Relaxed structures from a DFT study of ReF6 adsorbed on α-cristobalite SiO2(101) with 4.9 single silanols per nm²

They can include metastable forms and reference structures, such as a clean host or a free molecule. Learned potentials proposed many of the starting structures, and made any amorphous part.

A slab (F6H16O64ReSi32, net moment 1 μB), relaxed in r2SCAN+rVV10 with the first 40 atoms held:
119
Lattice="12.8567 0 0 -2.0524 12.6918 0 0 0 29" pbc="T T F"
H 7.08 2.814 5
H 3.353 5.987 5
H -0.375 9.16 5
H 8.755 12.333 5
H 1.73 0.184 5.474
H 10.859 3.357 5.474
H 7.132 6.53 5.474
H 3.405 9.703 5.474
O 5.86 1.102 6.332
O 2.133 4.275 6.332
O 11.262 7.448 6.332
O 7.535 10.621 6.332
Si 6.589 2.542 6.355
Si 2.862 5.715 6.355
Si -0.866 8.888 6.355
Si 8.264 12.061 6.355
Si 2.254 0.294 6.843
O 9.267 0.518 6.773
Si 11.383 3.467 6.843
O 5.539 3.691 6.773
Si 7.656 6.64 6.843
O 1.812 6.864 6.773
Si 3.929 9.813 6.843
O 10.941 10.037 6.773
O 0 2.816 6.898
O 9.129 5.989 6.898
O 5.402 9.162 6.898
O 1.675 12.335 6.898
Si 5.232 0.017 7.345
O 2.383 1.84 7.29
Si 1.505 3.19 7.345
O 11.512 5.013 7.29
Si 10.634 6.363 7.345
O 7.785 8.186 7.29
Si 6.907 9.536 7.345
O 4.058 11.358 7.29
O 7.806 2.577 7.414
O 4.078 5.75 7.414
O 0.351 8.923 7.414
O 9.48 12.096 7.414
Si 9.107 1.719 7.852
O 10.407 2.677 7.863
Si 5.378 4.891 7.852
O 6.679 5.848 7.863
Si 1.651 8.064 7.854
O 2.952 9.021 7.863
Si 10.78 11.238 7.853
O -0.775 12.195 7.863
O 5.246 0.661 8.822
O 1.523 3.838 8.82
O 10.648 7.007 8.823
O 6.903 10.179 8.825
O 5.191 4.304 9.346
O 8.934 1.145 9.354
O 1.462 7.489 9.352
O 10.595 10.666 9.352
O 0.038 2.2 10.233
O 9.161 5.376 10.244
O 1.716 11.711 10.245
Si 4.558 0.433 10.258
Si 0.836 3.612 10.256
Si 9.964 6.783 10.262
O 5.431 8.549 10.268
Si 6.229 9.958 10.272
O 3.545 1.651 10.576
O -0.174 4.828 10.579
O 8.96 8.003 10.589
O 5.232 11.184 10.61
Si 9.388 1.383 10.891
Si 5.65 4.535 10.883
Si 1.921 7.712 10.891
Si 11.055 10.895 10.89
O 10.853 0.772 11.185
O 9.506 2.953 11.239
O 7.119 3.929 11.157
O 5.766 6.107 11.225
O 3.386 7.099 11.16
O 2.038 9.282 11.247
O -0.335 10.286 11.163
O -1.681 12.467 11.241
O 5.713 0.463 11.39
Si 12.406 1.155 11.379
O 1.991 3.628 11.39
Si 8.664 4.323 11.38
O 11.119 6.797 11.396
Si 4.935 7.481 11.392
O 7.399 9.975 11.388
Si 1.215 10.662 11.384
Si 3.316 2.765 11.733
Si -0.41 5.938 11.739
Si 8.723 9.12 11.741
Si 4.992 12.313 11.749
O 8.317 0.616 11.832
O 4.587 3.759 11.828
O 0.855 6.939 11.834
O 9.988 10.124 11.832
O -0.185 1.842 12.836
O 8.903 4.993 12.846
O 1.461 11.337 12.847
O 5.167 8.111 12.87
H 0.731 1.802 13.148
O 2.957 2.032 13.143
O -0.76 5.201 13.149
H 9.811 4.95 13.178
H 6.08 8.124 13.188
O 8.386 8.4 13.163
H 2.364 11.275 13.189
O 4.628 11.639 13.185
H 3.37 1.181 13.328
H -0.354 4.344 13.322
H 8.783 7.54 13.336
H 5.236 10.989 13.547
F 7.424 11.307 14.023
F 10.083 1.189 14.137
F 9.956 12.02 14.131
Re 8.458 12.398 15.114
F 9.001 0.025 16.111
F 8.845 10.918 16.121
F 11.543 0.784 16.194

A slab (F6H16O64ReSi32, net moment 1 μB), relaxed in r2SCAN+rVV10 with the first 40 atoms held:
119
Lattice="12.8567 0 0 -2.0524 12.6918 0 0 0 29" pbc="T T F"
H 7.08 2.814 5
H 3.353 5.987 5
H -0.375 9.16 5
H 8.755 12.333 5
H 1.73 0.184 5.474
H 10.859 3.357 5.474
H 7.132 6.53 5.474
H 3.405 9.703 5.474
O 5.86 1.102 6.332
O 2.133 4.275 6.332
O 11.262 7.448 6.332
O 7.535 10.621 6.332
Si 6.589 2.542 6.355
Si 2.862 5.715 6.355
Si -0.866 8.888 6.355
Si 8.264 12.061 6.355
Si 2.254 0.294 6.843
O 9.267 0.518 6.773
Si 11.383 3.467 6.843
O 5.539 3.691 6.773
Si 7.656 6.64 6.843
O 1.812 6.864 6.773
Si 3.929 9.813 6.843
O 10.941 10.037 6.773
O 0 2.816 6.898
O 9.129 5.989 6.898
O 5.402 9.162 6.898
O 1.675 12.335 6.898
Si 5.232 0.017 7.345
O 2.383 1.84 7.29
Si 1.505 3.19 7.345
O 11.512 5.013 7.29
Si 10.634 6.363 7.345
O 7.785 8.186 7.29
Si 6.907 9.536 7.345
O 4.058 11.358 7.29
O 7.806 2.577 7.414
O 4.078 5.75 7.414
O 0.351 8.923 7.414
O 9.48 12.096 7.414
Si 1.645 8.064 7.847
Si 9.106 1.719 7.855
O 10.408 2.674 7.864
Si 5.376 4.893 7.853
O 6.681 5.846 7.865
O 2.954 9.013 7.867
Si 10.782 11.239 7.853
O -0.773 12.195 7.862
O 5.26 0.655 8.826
O 1.541 3.837 8.818
O 10.657 7 8.827
O 6.935 10.136 8.843
O 1.391 7.488 9.333
O 8.916 1.154 9.358
O 5.173 4.337 9.358
O 10.609 10.677 9.357
O 0.086 2.14 10.195
Si 0.869 3.556 10.25
O 9.219 5.327 10.243
O 1.824 11.614 10.228
Si 4.613 0.363 10.27
Si 10.004 6.745 10.277
O 5.51 8.482 10.319
Si 6.308 9.893 10.308
O 3.556 1.529 10.632
O -0.157 4.749 10.6
O 8.994 7.95 10.634
O 5.293 11.108 10.634
Si 9.403 1.354 10.892
Si 5.653 4.499 10.896
Si 1.92 7.649 10.85
Si -1.758 10.884 10.889
O 3.391 7.001 10.966
O 10.878 0.745 11.118
O 7.137 3.905 11.094
O -0.284 10.27 11.121
O 9.513 2.917 11.288
O 2.068 9.198 11.279
O -1.643 12.448 11.28
O 5.778 0.404 11.391
Si 12.423 1.128 11.357
O 2.031 3.552 11.372
Si 8.674 4.293 11.372
O 5.734 6.045 11.364
O 11.173 6.739 11.395
Si 4.893 7.426 11.377
O 7.47 9.91 11.429
Si 1.27 10.599 11.373
Si 3.341 2.684 11.747
O 8.364 0.558 11.844
O 4.632 3.652 11.822
Si -0.373 5.867 11.753
O 0.904 6.86 11.834
Si 8.813 9.074 11.796
O 10.053 10.109 11.836
Si 5.05 12.243 11.763
O -0.225 1.864 12.801
O 8.824 4.99 12.837
O 4.985 8.169 12.822
O 1.506 11.289 12.831
H 0.665 1.81 13.175
O 2.983 2.019 13.192
H -0.437 4.203 13.249
H 9.716 5.027 13.206
O -0.667 5.138 13.177
H 2.416 11.261 13.159
O 4.697 11.539 13.189
H 8.437 7.459 13.286
O 8.696 8.385 13.252
H 3.366 1.158 13.391
F 2.947 5.369 13.373
H 5.134 10.703 13.382
H 4.742 7.684 13.617
F 1.351 6.705 14.987
F 1.416 4.064 15.054
Re 2.64 5.441 15.181
F 3.928 6.797 15.256
F 3.966 4.214 15.4
F 2.354 5.551 16.993

A slab (F6H16O64ReSi32, net moment 1 μB), relaxed in r2SCAN+rVV10 with the first 40 atoms held:
119
Lattice="12.8567 0 0 -2.0524 12.6918 0 0 0 29" pbc="T T F"
H 7.08 2.814 5
H 3.353 5.987 5
H -0.375 9.16 5
H 8.755 12.333 5
H 1.73 0.184 5.474
H 10.859 3.357 5.474
H 7.132 6.53 5.474
H 3.405 9.703 5.474
O 5.86 1.102 6.332
O 2.133 4.275 6.332
O 11.262 7.448 6.332
O 7.535 10.621 6.332
Si 6.589 2.542 6.355
Si 2.862 5.715 6.355
Si -0.866 8.888 6.355
Si 8.264 12.061 6.355
Si 2.254 0.294 6.843
O 9.267 0.518 6.773
Si 11.383 3.467 6.843
O 5.539 3.691 6.773
Si 7.656 6.64 6.843
O 1.812 6.864 6.773
Si 3.929 9.813 6.843
O 10.941 10.037 6.773
O 0 2.816 6.898
O 9.129 5.989 6.898
O 5.402 9.162 6.898
O 1.675 12.335 6.898
Si 5.232 0.017 7.345
O 2.383 1.84 7.29
Si 1.505 3.19 7.345
O 11.512 5.013 7.29
Si 10.634 6.363 7.345
O 7.785 8.186 7.29
Si 6.907 9.536 7.345
O 4.058 11.358 7.29
O 7.806 2.577 7.414
O 4.078 5.75 7.414
O 0.351 8.923 7.414
O 9.48 12.096 7.414
Si 9.104 1.719 7.852
O 10.408 2.673 7.865
Si 5.378 4.891 7.853
O 6.679 5.848 7.863
Si 1.651 8.064 7.853
O 2.953 9.021 7.863
Si 10.781 11.238 7.852
O -0.775 12.195 7.864
O 5.251 0.669 8.818
O 1.524 3.83 8.825
O 10.653 7.006 8.823
O 6.913 10.175 8.827
O 8.903 1.148 9.351
O 5.193 4.311 9.35
O 1.461 7.488 9.35
O 10.597 10.663 9.35
O 9.197 5.342 10.237
O 1.757 11.698 10.242
Si 4.581 0.43 10.259
O 0.082 2.172 10.258
Si 0.858 3.594 10.27
Si 9.977 6.76 10.262
O 5.469 8.531 10.277
Si 6.254 9.946 10.28
O 3.557 1.633 10.592
O -0.162 4.802 10.602
O 8.953 7.963 10.596
O 5.247 11.161 10.623
Si 9.392 1.361 10.88
Si 5.664 4.528 10.886
Si 1.938 7.701 10.885
Si 11.077 10.868 10.884
O 10.864 0.75 11.104
O 7.136 3.918 11.141
O 3.405 7.082 11.134
O -0.304 10.273 11.133
O 5.783 6.094 11.248
O 9.514 2.925 11.259
O 2.065 9.268 11.251
O -1.677 12.433 11.269
O 5.747 0.469 11.378
Si 12.405 1.122 11.378
O 2.017 3.623 11.399
Si 8.681 4.302 11.377
O 11.137 6.787 11.389
Si 4.948 7.468 11.395
O 7.432 9.972 11.391
Si 1.243 10.65 11.376
Si 3.337 2.752 11.746
Si -0.394 5.93 11.745
Si 8.745 9.093 11.739
O 8.351 0.58 11.845
O 4.611 3.743 11.833
O 0.876 6.926 11.832
O 10.036 10.062 11.824
Si 5.008 12.298 11.755
O 8.913 4.984 12.839
O 1.474 11.327 12.84
O -0.255 1.785 12.855
O 5.144 8.111 12.874
H 0.643 1.744 13.21
O 2.987 2.026 13.161
H 9.819 4.945 13.175
O -0.751 5.218 13.166
H 6.047 8.147 13.215
O 8.4 8.394 13.17
H 2.378 11.276 13.181
O 4.618 11.63 13.184
H 3.389 1.169 13.335
H -0.329 4.376 13.366
H 8.796 7.537 13.358
F 8.633 11.872 13.54
H 5.18 10.94 13.552
F 6.765 10.48 14.696
F 8.88 0.355 15.061
Re 8.053 11.709 15.266
F 9.267 10.362 15.472
F 11.367 0.237 15.838
F 7.453 11.528 16.989

A slab (F6H16O64ReSi32, net moment 1 μB), relaxed in r2SCAN+rVV10 with the first 40 atoms held:
119
Lattice="12.8567 0 0 -2.0524 12.6918 0 0 0 29" pbc="T T F"
H 7.08 2.814 5
H 3.353 5.987 5
H -0.375 9.16 5
H 8.755 12.333 5
H 1.73 0.184 5.474
H 10.859 3.357 5.474
H 7.132 6.53 5.474
H 3.405 9.703 5.474
O 5.86 1.102 6.332
O 2.133 4.275 6.332
O 11.262 7.448 6.332
O 7.535 10.621 6.332
Si 6.589 2.542 6.355
Si 2.862 5.715 6.355
Si -0.866 8.888 6.355
Si 8.264 12.061 6.355
Si 2.254 0.294 6.843
O 9.267 0.518 6.773
Si 11.383 3.467 6.843
O 5.539 3.691 6.773
Si 7.656 6.64 6.843
O 1.812 6.864 6.773
Si 3.929 9.813 6.843
O 10.941 10.037 6.773
O 0 2.816 6.898
O 9.129 5.989 6.898
O 5.402 9.162 6.898
O 1.675 12.335 6.898
Si 5.232 0.017 7.345
O 2.383 1.84 7.29
Si 1.505 3.19 7.345
O 11.512 5.013 7.29
Si 10.634 6.363 7.345
O 7.785 8.186 7.29
Si 6.907 9.536 7.345
O 4.058 11.358 7.29
O 7.806 2.577 7.414
O 4.078 5.75 7.414
O 0.351 8.923 7.414
O 9.48 12.096 7.414
Si 9.106 1.717 7.852
O 10.406 2.675 7.863
Si 5.378 4.892 7.854
O 6.679 5.848 7.863
Si 1.651 8.065 7.853
O 2.953 9.021 7.863
Si 10.78 11.238 7.853
O -0.775 12.194 7.863
O 5.248 0.658 8.825
O 1.521 3.835 8.822
O 10.645 7.007 8.824
O 6.929 10.18 8.821
O 8.92 1.129 9.345
O 5.186 4.325 9.355
O 1.462 7.495 9.354
O 10.59 10.661 9.35
O 0.029 2.21 10.246
O 5.438 8.553 10.243
O 1.706 11.722 10.249
Si 4.563 0.437 10.264
Si 0.832 3.616 10.259
O 9.144 5.397 10.255
Si 9.959 6.795 10.265
Si 6.238 9.962 10.257
O 3.561 1.663 10.584
O -0.171 4.84 10.577
O 8.965 8.026 10.588
O 5.235 11.189 10.565
Si 9.373 1.381 10.881
Si 5.642 4.554 10.894
Si 1.918 7.725 10.892
Si 11.047 10.897 10.887
O 10.841 0.778 11.17
O 9.488 2.957 11.195
O 7.108 3.944 11.165
O 3.387 7.122 11.164
O 2.034 9.295 11.249
O -0.343 10.288 11.161
O -1.688 12.47 11.227
O 5.76 6.125 11.251
O 5.716 0.449 11.401
Si 12.392 1.153 11.379
O 1.987 3.63 11.393
Si 8.658 4.326 11.379
O 11.118 6.805 11.396
Si 4.936 7.505 11.382
O 7.387 9.985 11.395
Si 1.204 10.672 11.385
Si 3.315 2.774 11.74
Si -0.411 5.946 11.739
Si 8.718 9.135 11.746
Si 4.998 12.288 11.734
O 8.304 0.617 11.831
O 4.577 3.781 11.837
O 0.854 6.95 11.835
O 9.983 10.138 11.84
O -0.204 1.808 12.849
O 5.18 8.191 12.842
O 1.441 11.345 12.85
O 8.908 4.968 12.854
O -0.757 5.208 13.149
O 4.679 11.531 13.14
H 0.707 1.758 13.171
O 2.961 2.041 13.151
H 9.809 4.893 13.195
H 6.085 8.139 13.18
O 8.365 8.407 13.159
H 2.344 11.294 13.191
H 3.379 1.194 13.338
H -0.338 4.36 13.33
H 5.034 10.642 13.26
H 8.806 7.577 13.366
F 8.118 12.227 13.893
F 10.011 2.117 13.988
F 8.086 0.797 14.988
Re 9.897 0.762 15.235
F 11.705 0.74 15.518
F 7.687 12.114 16.492
F 9.667 1.977 16.599

A slab (F6H16O64ReSi32, net moment 1 μB), relaxed in r2SCAN+rVV10 with the first 40 atoms held:
119
Lattice="12.8567 0 0 -2.0524 12.6918 0 0 0 29" pbc="T T F"
H 7.08 2.81 5
H 3.35 5.99 5
H -0.38 9.16 5
H 8.76 12.33 5
H 1.73 0.18 5.47
H 10.86 3.36 5.47
H 7.13 6.53 5.47
H 3.4 9.7 5.47
O 5.86 1.1 6.33
O 2.13 4.28 6.33
O 11.26 7.45 6.33
O 7.54 10.62 6.33
Si 6.59 2.54 6.36
Si 2.86 5.72 6.36
Si -0.87 8.89 6.36
Si 8.26 12.06 6.36
Si 2.25 0.29 6.84
O 9.27 0.52 6.77
Si 11.38 3.47 6.84
O 5.54 3.69 6.77
Si 7.66 6.64 6.84
O 1.81 6.86 6.77
Si 3.93 9.81 6.84
O 10.94 10.04 6.77
O 0 2.82 6.9
O 9.13 5.99 6.9
O 5.4 9.16 6.9
O 1.68 12.34 6.9
Si 5.23 0.02 7.34
O 2.38 1.84 7.29
Si 1.5 3.19 7.34
O 11.51 5.01 7.29
Si 10.63 6.36 7.34
O 7.78 8.19 7.29
Si 6.91 9.54 7.34
O 4.06 11.36 7.29
O 7.81 2.58 7.41
O 4.08 5.75 7.41
O 0.35 8.92 7.41
O 9.48 12.1 7.41
Si 5.38 4.892 7.849
Si 1.651 8.063 7.849
Si 9.107 1.719 7.853
O 10.407 2.675 7.861
O 6.683 5.847 7.858
O 2.951 9.019 7.858
Si 10.776 11.238 7.851
O -0.775 12.19 7.862
O 5.249 0.664 8.82
O 1.502 3.834 8.821
O 10.647 7.006 8.817
O 6.927 10.193 8.814
O 10.587 10.654 9.345
O 8.917 1.143 9.35
O 5.196 4.323 9.35
O 1.476 7.489 9.35
O 9.172 5.366 10.243
O 5.443 8.549 10.223
Si 6.239 9.961 10.249
O 1.708 11.723 10.24
Si 4.564 0.439 10.258
O 0.029 2.202 10.26
Si 0.827 3.611 10.265
Si 9.962 6.78 10.254
O 3.561 1.66 10.586
O -0.172 4.835 10.604
O 8.949 7.997 10.572
O 5.228 11.176 10.575
Si 9.375 1.367 10.891
Si 5.652 4.554 10.889
Si 1.931 7.728 10.888
Si 11.05 10.883 10.882
O 10.841 0.756 11.161
O 9.49 2.937 11.246
O 7.118 3.945 11.165
O 5.774 6.126 11.237
O 3.399 7.122 11.178
O 2.048 9.299 11.235
O -0.337 10.278 11.15
O -1.691 12.454 11.227
O 5.718 0.451 11.393
Si 12.389 1.138 11.388
O 1.994 3.627 11.383
Si 8.67 4.319 11.384
O 11.119 6.813 11.384
Si 4.952 7.506 11.371
O 7.394 9.976 11.382
Si 1.209 10.67 11.375
Si 3.321 2.776 11.737
Si -0.41 5.964 11.743
Si 8.717 9.111 11.729
Si 4.991 12.283 11.737
O 8.309 0.593 11.832
O 4.584 3.783 11.828
O 0.864 6.957 11.829
O 9.989 10.105 11.827
O 8.919 4.995 12.845
O 5.217 8.201 12.825
O 1.446 11.34 12.842
O -0.229 1.777 12.863
H 6.132 8.156 13.141
O 8.355 8.378 13.138
O 4.643 11.543 13.145
H 0.683 1.778 13.182
O 2.984 2.056 13.159
H 9.825 4.942 13.18
O -0.778 5.284 13.175
H 2.353 11.296 13.175
H 3.385 1.198 13.334
H 8.765 7.526 13.322
H 5.038 10.679 13.308
H -0.204 4.586 13.505
F 2.048 4.956 14.002
F 4.575 5.693 14.123
F 2.639 7.536 14.133
Re 3.067 6.046 15.103
F 3.462 4.561 16.099
F 1.549 6.346 16.092
F 4.084 7.124 16.197
